Relaxed point defects in Bi3NbO7 (C2221)

Each is one defect in a periodic cell, named by the atoms that it adds and removes. Nearby atoms may have rearranged, and its site needn't be the most stable one. Unless it was free, the lattice is the bulk crystal's, which may come from another functional.

F in place of one O atom (Bi18FNb6O41, charge +1), loosely relaxed in r2SCAN:
66
Lattice="3.9397 -5.458 -7.612 3.9397 5.458 -7.612 7.8794 0 7.612" pbc="T T T"
Nb 11.779 -0.003 -11.431
Bi 7.48 -0.093 -11.327
O 7.843 -1.465 -9.642
Bi 6.058 2.794 -9.588
Bi 5.776 -2.662 -9.45
O 11.819 -0.614 -9.518
O 7.898 1.469 -9.486
O 5.227 1.422 -8.012
O 6.268 -4.223 -7.928
O 10.182 1.279 -7.862
Nb 3.997 -0.005 -7.613
Bi 8.266 0.038 -7.602
Nb 11.864 -0.004 -7.607
O 6.262 4.163 -7.374
O 10.212 -1.261 -7.334
O 5.238 -1.423 -7.203
Bi 9.784 -2.826 -5.782
O 7.882 1.433 -5.787
Bi 5.792 2.633 -5.791
F 3.941 -3.91 -5.724
O 7.888 -1.535 -5.665
O 3.941 0.639 -5.713
O 11.821 0.638 -5.701
O 3.938 3.941 -5.713
Bi 6.117 -2.769 -5.624
Bi 9.915 2.628 -5.645
O 2.649 -1.425 -4.224
O 10.541 -1.431 -4.213
O 6.6 4.03 -4.216
O 5.581 -1.264 -4.085
O 13.44 -1.296 -4.054
O 9.493 4.195 -4.088
Nb 3.888 -0.005 -3.811
Bi 7.507 0.016 -3.783
Nb 11.769 0.008 -3.796
O 9.516 -4.179 -3.553
O 13.43 1.236 -3.496
O 5.566 1.273 -3.53
O 6.636 -3.998 -3.416
O 2.654 1.416 -3.407
O 10.539 1.432 -3.39
Bi 9.944 -2.624 -1.979
Bi 6.022 2.835 -1.99
O 11.812 -3.984 -1.948
O 7.881 -1.434 -1.922
O 3.964 -0.649 -1.917
O 11.801 -0.646 -1.894
O 7.887 1.551 -1.91
Bi 5.822 -2.63 -1.832
Bi 9.743 2.83 -1.825
O 11.872 4.004 -1.811
O 9.12 -3.991 -0.395
O 5.221 1.437 -0.419
O 10.192 1.277 -0.275
Bi 0.405 -0.087 -0.107
Nb 3.997 0.009 -0.017
Bi 8.259 0.022 -0.024
O 10.183 -1.26 0.273
O 5.222 -1.431 0.399
O 9.165 4.033 0.403
Bi 9.643 -2.769 1.809
O 7.87 -1.536 1.85
O 3.94 0.636 1.888
O 7.878 1.428 1.942
Bi 9.971 2.634 1.973
Bi 7.495 0.034 3.789

N in place of one O atom (Bi18NNb6O41, charge -1), loosely relaxed in r2SCAN:
66
Lattice="3.9397 -5.458 -7.612 3.9397 5.458 -7.612 7.8794 0 7.612" pbc="T T T"
Bi 7.496 -0.095 -11.407
Nb 11.757 0.01 -11.405
O 7.826 -1.536 -9.81
Bi 5.987 2.821 -9.562
O 11.851 -0.654 -9.481
Bi 5.741 -2.593 -9.387
O 7.817 1.488 -9.364
O 5.092 1.578 -7.973
O 6.242 -4.223 -7.898
O 10.182 1.252 -7.87
Nb 4.08 -0.073 -7.577
Nb 11.871 -0.019 -7.601
Bi 8.222 0.056 -7.575
N 5.475 -1.321 -7.298
O 10.278 -1.301 -7.289
O 6.35 4.162 -7.281
O 13.246 -1.327 -7.202
O 3.964 -3.912 -6.015
O 7.902 1.531 -6.017
Bi 9.771 -2.832 -5.762
Bi 5.817 2.617 -5.787
Bi 6.044 -2.743 -5.706
O 3.932 0.626 -5.678
O 11.788 0.636 -5.69
Bi 9.992 2.651 -5.652
O 7.96 -1.482 -5.551
O 3.988 3.951 -5.564
O 2.763 -1.523 -4.195
O 10.658 -1.522 -4.197
O 6.7 3.933 -4.177
O 5.578 -1.253 -4.079
O 13.456 -1.219 -4.101
O 9.52 4.203 -4.082
Bi 7.481 -0.082 -3.773
Nb 3.852 0.032 -3.789
Nb 11.756 0.025 -3.79
O 9.435 -4.178 -3.475
O 5.472 1.285 -3.462
O 13.365 1.29 -3.477
O 2.501 1.319 -3.421
O 10.397 1.361 -3.418
O 6.487 -4.151 -3.343
O 7.827 -1.522 -2.19
O 11.785 3.948 -2.18
Bi 9.923 -2.625 -1.963
Bi 5.981 2.836 -1.968
O 3.961 -0.64 -1.875
O 11.806 -0.618 -1.9
Bi 5.762 -2.673 -1.833
O 7.818 1.51 -1.765
Bi 9.708 2.801 -1.821
O 11.739 -3.938 -1.702
O 9.03 -3.926 -0.383
O 5.098 1.529 -0.37
O 10.137 1.302 -0.234
Nb 4.004 -0.029 0.011
Bi 0.375 0.093 0.012
Bi 8.279 0.1 0.017
O 10.285 -1.283 0.326
O 5.371 -1.347 0.389
O 7.912 1.531 1.626
Bi 9.778 -2.824 1.837
O 3.932 0.602 1.929
Bi 9.986 2.644 1.954
O 7.92 -1.503 2.061
Bi 7.504 -0.091 3.826

N in place of one O atom (Bi18NNb6O41, charge +1), loosely relaxed in r2SCAN:
66
Lattice="3.9397 -5.458 -7.612 3.9397 5.458 -7.612 7.8794 0 7.612" pbc="T T T"
Nb 11.815 0.016 -11.381
Bi 7.462 0.047 -11.322
O 7.877 -1.344 -9.775
O 11.753 -0.548 -9.473
O 7.912 1.495 -9.522
Bi 6.08 2.892 -9.47
Bi 5.864 -2.632 -9.413
O 6.602 -4.011 -7.886
O 5.303 1.424 -7.944
O 10.178 1.321 -7.825
Nb 4.02 0.016 -7.572
Bi 8.22 0.111 -7.617
N 13.761 0.347 -7.589
Nb 11.819 -0.072 -7.517
O 10.05 -1.181 -7.297
O 6.515 4.119 -7.316
O 5.172 -1.461 -7.149
O 3.849 3.972 -5.97
Bi 9.835 -2.839 -5.819
O 7.85 1.461 -5.81
Bi 5.813 2.693 -5.798
O 7.838 -1.725 -5.687
O 3.958 0.653 -5.668
Bi 6.107 -2.845 -5.588
O 11.754 0.737 -5.648
Bi 9.943 2.649 -5.638
O 2.704 -1.429 -4.17
O 10.553 -1.378 -4.159
O 6.612 4.085 -4.193
O 5.62 -1.257 -4.078
O 13.474 -1.195 -4.053
O 9.51 4.236 -4.05
Nb 3.936 0.017 -3.783
Bi 7.523 0.021 -3.769
Nb 11.786 0.106 -3.764
O 9.586 -4.156 -3.509
O 5.623 1.257 -3.477
O 6.715 -3.907 -3.425
O 13.441 1.309 -3.427
O 2.711 1.423 -3.335
O 10.598 1.517 -3.278
Bi 10.044 -2.5 -2.093
O 7.936 1.563 -1.979
Bi 6.08 2.818 -1.958
O 11.859 -3.899 -1.946
O 7.908 -1.39 -1.913
O 4.035 -0.621 -1.871
O 11.813 -0.597 -1.857
Bi 5.882 -2.585 -1.803
Bi 9.732 2.862 -1.695
O 11.89 4.007 -1.525
O 9.179 -3.858 -0.335
O 5.492 1.402 -0.329
O 10.2 1.291 -0.209
Bi 0.253 0.017 -0.01
Nb 4.086 0.042 0.023
Bi 8.239 0.003 0.048
O 10.187 -1.213 0.327
O 5.485 -1.321 0.418
O 8.575 3.55 0.53
Bi 9.776 -2.758 1.835
O 7.994 -1.683 1.906
O 4.001 0.676 1.931
Bi 9.922 2.642 1.993
O 7.918 1.242 2.09
Bi 7.517 0.037 3.882

N in place of one O atom (Bi18NNb6O41, charge +3, atomic moments summing to 1.5 μB), loosely relaxed in r2SCAN:
66
Lattice="3.9397 -5.458 -7.612 3.9397 5.458 -7.612 7.8794 0 7.612" pbc="T T T"
O 7.821 -0.246 -13.339
Nb 11.693 -0.002 -11.415
Bi 7.516 -0.003 -10.877
Bi 5.778 -2.618 -9.493
O 11.811 -0.645 -9.513
Bi 6.052 2.835 -9.547
O 7.882 1.492 -9.294
O 7.791 -1.413 -9.226
O 5.149 1.452 -7.967
O 10.273 1.279 -7.849
Nb 3.991 -0.036 -7.613
Nb 11.937 -0.005 -7.616
Bi 8.346 -0.01 -7.475
O 6.243 4.108 -7.387
O 10.272 -1.29 -7.288
O 5.21 -1.494 -7.235
Bi 9.819 -2.843 -5.786
Bi 5.772 2.653 -5.785
N 3.91 -4.432 -5.726
O 7.927 -1.644 -5.678
O 3.944 0.51 -5.708
O 11.911 0.607 -5.688
O 7.593 1.596 -5.72
Bi 6.109 -2.785 -5.621
Bi 9.875 2.614 -5.623
O 2.685 -1.503 -4.187
O 10.523 -1.44 -4.21
O 6.497 4.031 -4.177
O 5.631 -1.278 -4.081
O 9.418 4.171 -4.124
O 13.467 -1.354 -4.029
Nb 3.894 -0.037 -3.805
Bi 7.481 0.022 -3.761
Nb 11.796 -0.036 -3.802
O 9.406 -4.174 -3.55
O 5.584 1.223 -3.483
O 6.504 -4.041 -3.407
O 13.49 1.16 -3.371
O 2.727 1.441 -3.446
O 10.571 1.404 -3.411
O 11.927 4.05 -2.215
O 11.824 -3.963 -2.129
Bi 9.912 -2.603 -2.027
O 7.882 -1.391 -1.903
O 3.961 -0.71 -1.904
O 11.801 -0.707 -1.899
O 7.89 1.559 -1.905
Bi 6.022 2.783 -1.946
Bi 9.751 2.783 -1.855
Bi 5.851 -2.605 -1.768
Bi 0.395 -0.004 -0.552
O 9.231 -4.032 -0.394
O 2.286 1.17 -0.435
O 5.211 1.395 -0.388
O 10.177 1.229 -0.312
Nb 3.972 -0.034 -0.003
Bi 8.283 0.028 -0.047
O 10.133 -1.276 0.278
O 5.233 -1.446 0.408
O 9.248 4.024 0.368
Bi 9.637 -2.783 1.815
O 7.82 -1.634 1.875
O 3.845 0.611 1.885
O 8.16 1.608 1.913
Bi 9.985 2.655 1.973
Bi 7.403 -0.006 3.665

N in place of one O atom (Bi18NNb6O41, atomic moments summing to 0.8 μB), loosely relaxed in r2SCAN:
66
Lattice="3.9397 -5.458 -7.612 3.9397 5.458 -7.612 7.8794 0 7.612" pbc="T T T"
Bi 7.504 0.012 -11.429
Nb 11.763 0.016 -11.423
Bi 5.992 2.843 -9.604
Bi 5.814 -2.628 -9.452
O 7.888 -1.561 -9.503
O 11.819 -0.594 -9.516
O 7.86 1.483 -9.493
O 5.175 1.498 -8.006
O 6.259 -4.156 -7.863
O 10.188 1.277 -7.896
Nb 4.002 0.011 -7.618
Bi 8.244 0.02 -7.629
Nb 11.866 0.008 -7.615
O 10.217 -1.256 -7.316
O 6.301 4.213 -7.294
O 5.315 -1.356 -7.224
O 13.149 -1.376 -7.221
N 3.965 -3.912 -5.762
Bi 9.758 -2.845 -5.801
O 7.892 1.509 -5.819
Bi 5.827 2.64 -5.784
O 7.865 -1.545 -5.698
O 3.938 0.634 -5.707
O 11.806 0.646 -5.71
Bi 9.95 2.624 -5.653
O 3.948 3.982 -5.693
Bi 6.006 -2.789 -5.648
O 10.558 -1.451 -4.214
O 2.65 -1.422 -4.201
O 6.615 4.022 -4.207
O 5.551 -1.264 -4.09
O 13.424 -1.251 -4.106
O 9.491 4.193 -4.098
Nb 3.885 0.021 -3.809
Bi 7.502 -0.025 -3.758
Nb 11.762 0 -3.822
O 9.477 -4.185 -3.51
O 5.54 1.273 -3.504
O 13.425 1.3 -3.545
O 6.537 -4.041 -3.439
O 2.634 1.432 -3.414
O 10.461 1.385 -3.429
O 11.786 3.875 -2.158
O 7.858 -1.52 -2.061
Bi 9.957 -2.641 -1.984
Bi 5.997 2.83 -1.963
O 11.802 -3.982 -1.891
Bi 5.793 -2.642 -1.853
O 3.939 -0.602 -1.898
O 11.833 -0.595 -1.903
O 7.869 1.441 -1.884
Bi 9.731 2.803 -1.87
O 9.126 -3.973 -0.382
O 5.215 1.459 -0.382
O 10.2 1.282 -0.281
Nb 4.001 -0.004 0.005
Bi 8.273 0.037 0.008
Bi 0.387 0.064 0.065
O 10.248 -1.261 0.3
O 5.285 -1.387 0.393
O 7.899 1.494 1.709
Bi 9.773 -2.799 1.826
O 7.932 -1.528 1.944
O 3.947 0.648 1.905
Bi 9.96 2.659 1.948
Bi 7.507 -0.058 3.843

N in place of one O atom (Bi18NNb6O41, charge +2, atomic moments summing to 0.7 μB), loosely relaxed in r2SCAN:
66
Lattice="3.9397 -5.458 -7.612 3.9397 5.458 -7.612 7.8794 0 7.612" pbc="T T T"
Bi 7.494 0.023 -11.349
O 7.904 -1.327 -9.771
O 11.769 -0.558 -9.466
O 7.919 1.517 -9.52
Bi 6.083 2.893 -9.483
Bi 5.865 -2.62 -9.41
O 5.317 1.41 -7.953
O 6.556 -4.04 -7.889
O 10.127 1.305 -7.813
N 13.731 0.321 -7.749
Nb 4.028 0.018 -7.569
Bi 8.136 0.139 -7.641
Nb 11.674 -0.122 -7.527
O 9.962 -1.187 -7.345
O 6.437 4.17 -7.318
O 5.179 -1.455 -7.146
O 3.835 4.036 -5.923
Bi 9.856 -2.848 -5.817
O 7.828 1.51 -5.808
Bi 5.806 2.702 -5.788
O 7.853 -1.725 -5.651
O 3.955 0.64 -5.671
O 11.832 0.681 -5.694
Bi 6.117 -2.834 -5.568
Bi 9.928 2.652 -5.63
O 2.682 -1.404 -4.152
O 10.557 -1.371 -4.162
O 6.6 4.103 -4.198
O 5.622 -1.26 -4.052
O 13.487 -1.197 -4.03
O 9.487 4.217 -4.047
Nb 7.882 -5.434 -3.792
Nb 3.952 0.047 -3.773
Bi 7.536 0.013 -3.779
Nb 11.826 0.114 -3.771
O 9.59 -4.148 -3.532
O 5.623 1.262 -3.491
O 13.454 1.333 -3.469
O 6.71 -3.916 -3.405
O 2.737 1.45 -3.335
O 10.631 1.531 -3.301
Bi 10.079 -2.452 -2.142
O 11.884 -3.882 -1.977
O 7.952 1.565 -1.994
Bi 6.084 2.827 -1.976
O 7.938 -1.375 -1.912
O 4.029 -0.629 -1.87
O 11.81 -0.596 -1.873
Bi 5.883 -2.584 -1.811
Bi 9.74 2.843 -1.721
O 11.905 4.031 -1.497
O 9.163 -4 -0.431
O 5.466 1.407 -0.349
O 10.2 1.294 -0.213
Bi 0.385 0 0.011
Bi 8.256 0.004 0.035
Nb 4.093 0.054 0.011
O 10.187 -1.219 0.305
O 5.422 -1.334 0.448
O 8.45 3.524 0.586
Bi 9.806 -2.693 1.891
O 8 -1.683 1.893
O 4 0.699 1.93
Bi 9.892 2.65 1.984
O 7.95 1.242 2.129
Bi 7.523 0.049 3.902

One interstitial H atom (Bi18HNb6O42, charge +1), loosely relaxed in r2SCAN:
67
Lattice="3.9397 -5.458 -7.612 3.9397 5.458 -7.612 7.8794 0 7.612" pbc="T T T"
Bi 7.464 -0.077 -11.354
O 7.832 -1.433 -9.75
Bi 6.042 2.799 -9.564
Bi 5.789 -2.668 -9.455
O 11.815 -0.646 -9.486
O 7.894 1.475 -9.436
O 5.197 1.404 -7.984
O 10.166 1.248 -7.831
Nb 3.984 -0.022 -7.594
Nb 11.859 -0.03 -7.58
Bi 8.253 0.064 -7.588
O 10.223 -1.293 -7.306
O 6.297 4.11 -7.345
O 5.214 -1.482 -7.193
H 4.106 -2.839 -6.889
O 3.868 -3.606 -6.311
O 7.873 1.503 -5.886
Bi 9.808 -2.837 -5.766
Bi 5.803 2.639 -5.766
O 3.939 0.573 -5.682
O 11.788 0.563 -5.662
O 7.907 -1.544 -5.619
Bi 9.909 2.631 -5.642
O 3.972 4.031 -5.638
Bi 6.171 -2.81 -5.533
O 2.676 -1.499 -4.176
O 10.546 -1.497 -4.158
O 6.653 3.964 -4.181
O 5.597 -1.297 -4.039
O 13.444 -1.316 -4.035
O 9.511 4.169 -4.046
Nb 3.886 -0.035 -3.789
Nb 11.749 -0.019 -3.76
Nb 7.854 5.433 -3.786
Bi 7.509 0.006 -3.715
O 9.499 -4.211 -3.507
O 5.545 1.227 -3.466
O 6.619 -4.035 -3.397
O 13.387 1.198 -3.429
O 2.623 1.359 -3.394
O 10.495 1.374 -3.36
Bi 9.93 -2.635 -1.957
O 7.865 -1.397 -1.968
Bi 6.018 2.828 -1.979
O 11.866 4.013 -1.976
O 11.797 -3.966 -1.888
O 3.967 -0.706 -1.888
O 11.783 -0.712 -1.86
O 7.871 1.572 -1.902
Bi 5.804 -2.641 -1.794
Bi 9.746 2.816 -1.819
O 9.042 -3.968 -0.354
O 5.178 1.44 -0.403
O 2.325 1.182 -0.322
O 10.204 1.253 -0.262
Bi 0.406 -0.058 -0.111
Nb 3.993 -0.016 -0.004
Bi 8.258 0.021 0.047
O 10.157 -1.281 0.333
O 5.274 -1.426 0.402
O 9.225 4.053 0.412
Bi 9.607 -2.804 1.856
O 7.832 -1.456 1.876
O 3.932 0.583 1.918
O 7.944 1.512 1.874
Bi 9.99 2.644 1.98
Bi 7.504 0.001 3.822

One interstitial H atom (Bi18HNb6O42, charge -1), loosely relaxed in r2SCAN:
67
Lattice="3.9397 -5.458 -7.612 3.9397 5.458 -7.612 7.8794 0 7.612" pbc="T T T"
Bi 7.474 -0.034 -11.404
Nb 11.747 0.014 -11.404
O 7.817 -1.448 -9.736
Bi 5.803 -2.643 -9.452
O 11.796 -0.59 -9.495
Bi 5.998 2.799 -9.536
O 7.848 1.472 -9.441
O 6.101 -4.262 -7.877
O 5.462 1.389 -7.93
O 10.157 1.266 -7.83
Nb 4.051 -0.016 -7.599
Bi 8.101 0.026 -7.565
Nb 11.827 -0.019 -7.594
O 5.61 -1.275 -7.267
O 10.222 -1.3 -7.314
O 6.155 4.211 -7.34
O 3.958 -3.912 -5.856
Bi 9.773 -2.833 -5.77
O 7.813 1.39 -5.79
Bi 5.804 2.622 -5.784
Bi 6.04 -2.774 -5.667
O 4.003 0.606 -5.69
O 11.787 0.594 -5.682
Bi 9.891 2.649 -5.655
O 3.971 4.032 -5.643
O 7.949 -1.512 -5.515
O 10.558 -1.494 -4.172
O 2.687 -1.445 -4.215
O 6.653 3.994 -4.202
O 5.571 -1.266 -4.079
O 13.432 -1.29 -4.091
O 9.491 4.214 -4.081
Nb 3.89 -0.003 -3.792
Nb 11.749 -0.008 -3.792
Bi 7.492 -0.055 -3.732
O 9.465 -4.171 -3.495
O 5.54 1.262 -3.476
O 13.365 1.267 -3.481
O 6.534 -4.054 -3.405
O 10.427 1.332 -3.376
O 2.613 1.39 -3.42
O 11.792 3.973 -2.047
O 11.757 -3.934 -1.939
Bi 9.936 -2.621 -1.934
O 7.775 -1.453 -1.892
O 3.943 -0.65 -1.891
O 11.886 -0.651 -1.888
Bi 5.932 2.846 -1.945
Bi 5.743 -2.662 -1.776
Bi 9.741 2.797 -1.817
O 7.806 1.556 -1.696
O 4.736 1.681 -0.496
O 9.11 -3.997 -0.361
O 10.551 1.415 -0.312
Nb 3.87 0.012 0.002
Bi 0.269 0.022 0.063
Bi 8.136 0.044 0.064
O 10.599 -1.444 0.344
H 6.341 0.227 0.256
O 4.928 -1.607 0.413
O 9.212 4.065 0.394
Bi 9.771 -2.826 1.826
O 7.831 -1.538 1.835
O 3.926 0.621 1.902
O 7.956 1.607 1.871
Bi 9.967 2.622 1.949
Bi 7.479 -0.023 3.862

One interstitial H atom (Bi18HNb6O42, charge -3), loosely relaxed in r2SCAN:
67
Lattice="3.9397 -5.458 -7.612 3.9397 5.458 -7.612 7.8794 0 7.612" pbc="T T T"
Bi 7.452 0.01 -11.381
Nb 11.743 0.037 -11.411
O 7.838 -1.363 -9.691
Bi 6.02 2.851 -9.552
O 11.812 -0.567 -9.482
O 7.86 1.495 -9.5
Bi 5.825 -2.659 -9.417
O 5.38 1.422 -7.97
O 6.145 -4.241 -7.879
O 10.156 1.264 -7.853
Nb 4.051 0.002 -7.594
Bi 8.213 -0.014 -7.561
Nb 11.871 -0.015 -7.599
O 6.175 4.232 -7.355
O 5.516 -1.343 -7.266
O 10.193 -1.269 -7.297
O 3.947 -3.905 -5.858
Bi 9.746 -2.843 -5.784
Bi 5.835 2.683 -5.809
Bi 6.035 -2.823 -5.673
O 3.966 0.59 -5.716
O 11.794 0.607 -5.679
O 7.856 1.286 -5.674
O 3.98 3.958 -5.66
O 7.925 -1.518 -5.583
Bi 9.903 2.623 -5.63
O 2.668 -1.486 -4.169
O 10.533 -1.485 -4.182
O 6.652 3.969 -4.189
O 5.575 -1.261 -4.126
O 13.439 -1.277 -4.113
O 9.508 4.21 -4.097
Nb 3.88 -0.014 -3.781
Bi 7.462 -0.036 -3.803
Nb 11.748 -0.015 -3.79
O 9.513 -4.172 -3.482
O 5.569 1.271 -3.494
O 13.384 1.258 -3.454
O 6.567 -3.981 -3.398
O 10.452 1.369 -3.368
O 2.65 1.459 -3.445
Bi 5.954 2.861 -1.967
O 11.783 3.961 -1.999
O 11.806 -3.937 -1.926
Bi 9.956 -2.584 -1.91
O 11.851 -0.672 -1.894
O 3.971 -0.596 -1.902
Bi 5.754 -2.637 -1.765
O 7.831 -1.514 -1.782
Bi 9.741 2.809 -1.806
O 7.786 1.547 -1.709
O 4.726 1.842 -0.455
O 9.159 -3.973 -0.321
O 10.443 1.375 -0.32
Bi 0.341 0.019 0.031
Nb 4.036 0.027 0.014
Bi 8.106 0.013 0.029
H 6.194 0.127 0.18
O 10.478 -1.42 0.304
O 4.836 -1.765 0.444
O 9.183 4.017 0.408
Bi 9.759 -2.827 1.802
O 7.806 -1.537 1.796
O 3.936 0.622 1.924
O 7.913 1.548 1.909
Bi 9.976 2.59 1.972
Bi 7.455 0.004 3.849

One interstitial H atom (Bi18HNb6O42, charge -2, atomic moments summing to 0.9 μB), relaxed in r2SCAN:
67
Lattice="3.9397 -5.458 -7.612 3.9397 5.458 -7.612 7.8794 0 7.612" pbc="T T T"
Bi 7.457 -0.024 -11.406
O 7.827 -1.428 -9.777
O 11.796 -0.584 -9.468
Bi 6.016 2.819 -9.533
Bi 5.818 -2.659 -9.427
O 7.859 1.493 -9.442
O 6.113 -4.25 -7.858
O 5.461 1.377 -7.945
O 10.153 1.266 -7.814
Nb 4.059 -0.008 -7.584
Nb 11.844 -0.018 -7.6
Bi 8.112 0.023 -7.55
O 5.6 -1.289 -7.263
O 10.223 -1.281 -7.286
O 6.156 4.206 -7.35
O 13.163 -1.384 -7.203
O 3.956 -3.899 -5.896
Bi 9.761 -2.83 -5.772
O 7.809 1.338 -5.791
Bi 5.821 2.644 -5.79
Bi 6.049 -2.793 -5.675
O 3.994 0.591 -5.7
O 11.786 0.6 -5.668
Bi 9.9 2.635 -5.647
O 3.982 4.017 -5.626
O 7.942 -1.512 -5.52
O 2.674 -1.468 -4.202
O 10.559 -1.498 -4.166
O 6.694 3.957 -4.194
O 5.576 -1.262 -4.089
O 13.428 -1.287 -4.103
O 9.518 4.214 -4.062
Nb 7.809 -5.426 -3.808
Nb 3.88 -0.016 -3.765
Nb 11.746 -0.005 -3.783
Bi 7.478 -0.052 -3.748
O 9.488 -4.18 -3.47
O 5.541 1.264 -3.46
O 13.357 1.258 -3.46
O 6.538 -4.037 -3.38
O 2.615 1.414 -3.438
O 10.421 1.326 -3.343
O 11.781 3.97 -2.08
O 11.781 -3.935 -1.949
Bi 9.961 -2.605 -1.928
O 7.809 -1.459 -1.918
O 11.878 -0.669 -1.883
O 3.937 -0.644 -1.912
Bi 5.938 2.861 -1.949
Bi 5.752 -2.658 -1.761
Bi 9.738 2.809 -1.807
O 7.793 1.571 -1.686
O 4.706 1.806 -0.451
O 9.114 -3.976 -0.345
O 10.542 1.411 -0.315
Nb 3.973 0.025 0.012
Bi 8.088 0.042 0.036
Bi 0.307 0.025 0.077
H 6.221 0.15 0.132
O 10.567 -1.441 0.328
O 4.873 -1.7 0.446
Bi 9.762 -2.828 1.816
O 7.801 -1.555 1.768
O 7.937 1.605 1.792
O 3.916 0.63 1.947
Bi 9.98 2.612 1.95
Bi 7.481 -0.01 3.882

One interstitial H atom (Bi18HNb6O42, atomic moments summing to 0.9 μB), loosely relaxed in r2SCAN:
67
Lattice="3.9397 -5.458 -7.612 3.9397 5.458 -7.612 7.8794 0 7.612" pbc="T T T"
Bi 7.473 -0.072 -11.341
O 7.859 -1.532 -9.744
O 11.802 -0.624 -9.49
Bi 5.974 2.819 -9.546
Bi 5.759 -2.703 -9.409
O 7.81 1.498 -9.405
O 10.163 1.244 -7.856
O 5.169 1.47 -7.945
O 6.211 -4.221 -7.828
Nb 4.013 -0.036 -7.578
Nb 11.851 -0.025 -7.583
Bi 8.221 0.08 -7.549
O 10.231 -1.29 -7.301
O 6.238 4.113 -7.286
O 5.362 -1.359 -7.187
O 13.172 -1.387 -7.194
O 7.898 1.608 -5.999
O 3.962 -3.906 -5.905
Bi 9.77 -2.808 -5.744
O 3.917 0.595 -5.657
O 11.787 0.584 -5.664
Bi 5.783 2.576 -5.748
Bi 9.954 2.718 -5.709
Bi 6.046 -2.804 -5.615
O 7.933 -1.497 -5.598
O 3.956 3.976 -5.609
O 2.74 -1.525 -4.156
O 6.662 3.965 -4.186
O 10.611 -1.531 -4.147
O 9.494 4.207 -4.073
O 5.574 -1.255 -4.025
O 13.435 -1.276 -4.041
Nb 7.828 -5.42 -3.796
Nb 3.88 -0.002 -3.759
Nb 11.74 0.005 -3.771
Bi 7.501 -0.043 -3.695
O 9.442 -4.18 -3.464
O 5.486 1.293 -3.464
O 13.359 1.259 -3.452
O 6.499 -4.094 -3.397
O 2.535 1.335 -3.372
O 10.402 1.308 -3.35
O 7.832 -1.526 -2.139
Bi 6.028 2.967 -2.064
O 11.719 3.903 -2.075
Bi 9.927 -2.63 -1.942
O 3.922 -0.673 -1.851
O 11.762 -3.956 -1.782
Bi 5.759 -2.626 -1.803
O 11.819 -0.654 -1.846
O 7.755 1.446 -1.775
Bi 9.681 2.741 -1.799
H 6.102 0.901 -0.684
O 9.056 -3.971 -0.355
O 5.32 1.413 -0.429
O 10.213 1.253 -0.22
Nb 3.839 -0.099 0.06
Bi 0.235 0.046 0.097
Bi 8.304 -0.043 0.175
O 5.521 -1.294 0.353
O 10.286 -1.322 0.375
O 7.928 1.471 1.724
Bi 9.773 -2.866 1.901
O 3.929 0.659 1.925
O 7.956 -1.47 2.043
Bi 9.967 2.642 1.994
Bi 7.481 -0.087 3.901
